Relaxed point defects in Ag2ZnSiSe4 (I-4)

Each is one defect in a periodic cell, named by the atoms that it adds and removes. Nearby atoms may have rearranged, and its site needn't be the most stable one. Unless it was free, the lattice is the bulk crystal's, which may come from another functional.

One Ag vacancy (Ag15Se32Si8Zn8), relaxed in r2SCAN:
63
Lattice="-11.9611 0 0 0 -11.9611 0 17.9416 17.9416 10.79" pbc="T T T"
Zn -9.027 -9.019 0.043
Ag -5.981 -5.981 0
Ag 0 -5.981 0.035
Zn -2.934 -2.942 0.043
Se -1.671 -1.231 1.235
Se 1.671 1.231 1.235
Se -7.737 -7.398 1.391
Se -1.733 -7.413 1.414
Se -4.224 -4.563 1.391
Se 1.733 -4.548 1.414
Se -7.692 -1.424 1.395
Se -4.269 1.424 1.395
Ag -0.079 -2.873 2.588
Si -2.982 -0.02 2.643
Si 2.982 0.02 2.643
Ag 0.079 2.873 2.588
Si -2.971 -5.975 2.697
Si 2.971 -5.986 2.697
Ag -5.985 -3.017 2.71
Ag -5.976 3.017 2.71
Se -1.552 -4.695 3.97
Se 4.386 -4.746 4.015
Se -4.39 -1.258 3.983
Se 1.595 -1.257 3.972
Se -1.595 1.257 3.972
Se 4.39 1.258 3.983
Se -4.386 4.746 4.015
Se 1.552 4.695 3.97
Ag 2.98 -2.982 5.398
Zn 0 0 5.352
Zn 5.981 0 5.395
Ag -2.98 2.982 5.398
Ag 2.998 3.001 5.393
Zn 0 5.981 5.395
Zn 5.981 5.981 5.438
Ag 8.963 8.961 5.393
Se 1.235 1.595 6.775
Se 7.238 1.59 6.807
Se 4.723 4.385 6.818
Se 10.675 4.429 6.82
Se 1.286 7.532 6.82
Se 7.238 7.576 6.818
Se 4.723 10.371 6.807
Se 10.726 10.367 6.775
Si 6 2.998 8.147
Si 11.955 3.01 8.093
Si 5.961 8.963 8.147
Si 11.967 8.951 8.093
Ag 2.964 11.966 8.08
Ag 8.997 11.957 8.08
Ag 8.853 5.901 8.202
Ag 3.108 6.06 8.202
Se 13.393 4.247 9.376
Se 10.529 7.714 9.376
Se 7.405 10.249 9.395
Se 13.378 10.205 9.399
Se 4.556 13.673 9.395
Se 10.544 13.717 9.399
Se 7.211 4.309 9.555
Se 4.75 7.652 9.555
Zn 15 8.914 10.747
Zn 8.923 15.008 10.747
Ag 11.961 5.981 10.755
